Relaxed structures: P63/mmc Ti(10-10) on I41/amd ZrSiO4(110)

2 cells of Ti(10-10) on 1 of ZrSiO4(110), with [1-213] along [1-1-1]; the film is strained by +2.2% and +0.7% in the plane and −1.4% along its normal. The learned potential PET-MAD placed the film on the substrate, for up to three pairs of terminations. DFT then relaxed up to 6 Å on each side of the interface, with the rest of the substrate held and the rest of the film rigid, and the same atoms of each slab alone.

The interface (O32Si8Ti20Zr8), relaxed in r2SCAN+rVV10:
68
Lattice="5.5484 0 0 -2.3155 5.0422 0 0 0 43.2" pbc="T T F"
O 4.196 1.093 6.67
O -0.949 3.938 6.656
Si -1.157 2.52 7.458
Zr 0.456 5.04 7.701
O 3.038 2.237 8.401
O 0.185 2.816 8.415
O 1.321 0.418 9.101
O 1.903 4.628 9.11
Zr 1.616 2.522 9.93
Si 5.547 0.001 9.958
O -0.136 1.362 10.818
O 3.372 3.679 10.813
O 2.636 1.364 11.41
O 0.598 3.677 11.413
Si 2.774 0 12.278
Zr -1.158 2.521 12.278
O 4.078 0.438 13.14
O -0.846 4.604 13.14
O 0.312 2.083 13.752
O 2.921 2.959 13.752
Zr 0 0 14.614
Si 1.616 2.521 14.614
O 1.762 1.153 15.475
O 1.471 3.889 15.475
O 4.537 1.153 16.088
O -1.304 3.889 16.088
Zr 2.774 0 16.949
Si -1.158 2.521 16.949
O 3.086 2.083 17.81
O 0.147 2.959 17.81
O 1.304 0.438 18.423
O 1.929 4.604 18.423
Si 0 0 19.284
Zr 1.616 2.521 19.284
O -0.15 1.368 20.146
O 3.388 3.679 20.148
O 2.62 1.367 20.751
O 0.617 3.685 20.758
Si 2.781 0.009 21.621
Zr -1.153 2.53 21.627
O 4.046 0.495 22.509
O -0.789 4.576 22.529
O 0.364 2.061 23.081
O 2.883 3.008 23.052
Zr 0.009 0.022 23.926
Si 1.625 2.553 23.968
O 1.932 1.235 24.917
O 1.424 3.927 24.858
Ti -0.322 4.029 26.09
Ti 3.633 1.738 26.209
Ti 2.502 4.141 26.731
Ti 0.772 1.339 26.761
Ti 2.948 0.382 28.5
Ti -0.979 2.973 28.489
Ti 1.784 2.859 29.181
Ti 0.138 0.394 29.279
Ti 3.732 1.664 30.973
Ti -0.2 4.185 30.973
Ti 0.959 1.667 31.759
Ti 2.575 4.188 31.759
Ti 2.915 0.401 33.479
Ti -1.017 2.922 33.479
Ti 0.145 0.406 34.232
Ti 1.761 2.927 34.232
Ti 3.719 1.648 35.841
Ti -0.213 4.169 35.841
Ti 0.943 1.657 36.591
Ti 2.56 4.178 36.591

The strained slab of P63/mmc Ti(10-10) alone (Ti20), relaxed in r2SCAN+rVV10:
20
Lattice="5.5484 0 0 -2.3155 5.0422 0 0 0 24" pbc="T T F"
Ti 3.776 1.841 6.695
Ti -0.156 4.362 6.695
Ti 1.004 1.84 7.461
Ti 2.62 4.361 7.461
Ti 2.97 0.579 9.101
Ti -0.962 3.1 9.101
Ti 0.196 0.58 9.874
Ti 1.813 3.101 9.874
Ti 3.779 1.839 11.604
Ti -0.153 4.361 11.604
Ti 1.006 1.842 12.39
Ti 2.622 4.364 12.39
Ti 2.962 0.577 14.11
Ti -0.97 3.098 14.11
Ti 0.192 0.582 14.862
Ti 1.808 3.103 14.862
Ti 3.766 1.823 16.471
Ti -0.166 4.345 16.471
Ti 0.99 1.833 17.221
Ti 2.607 4.354 17.221
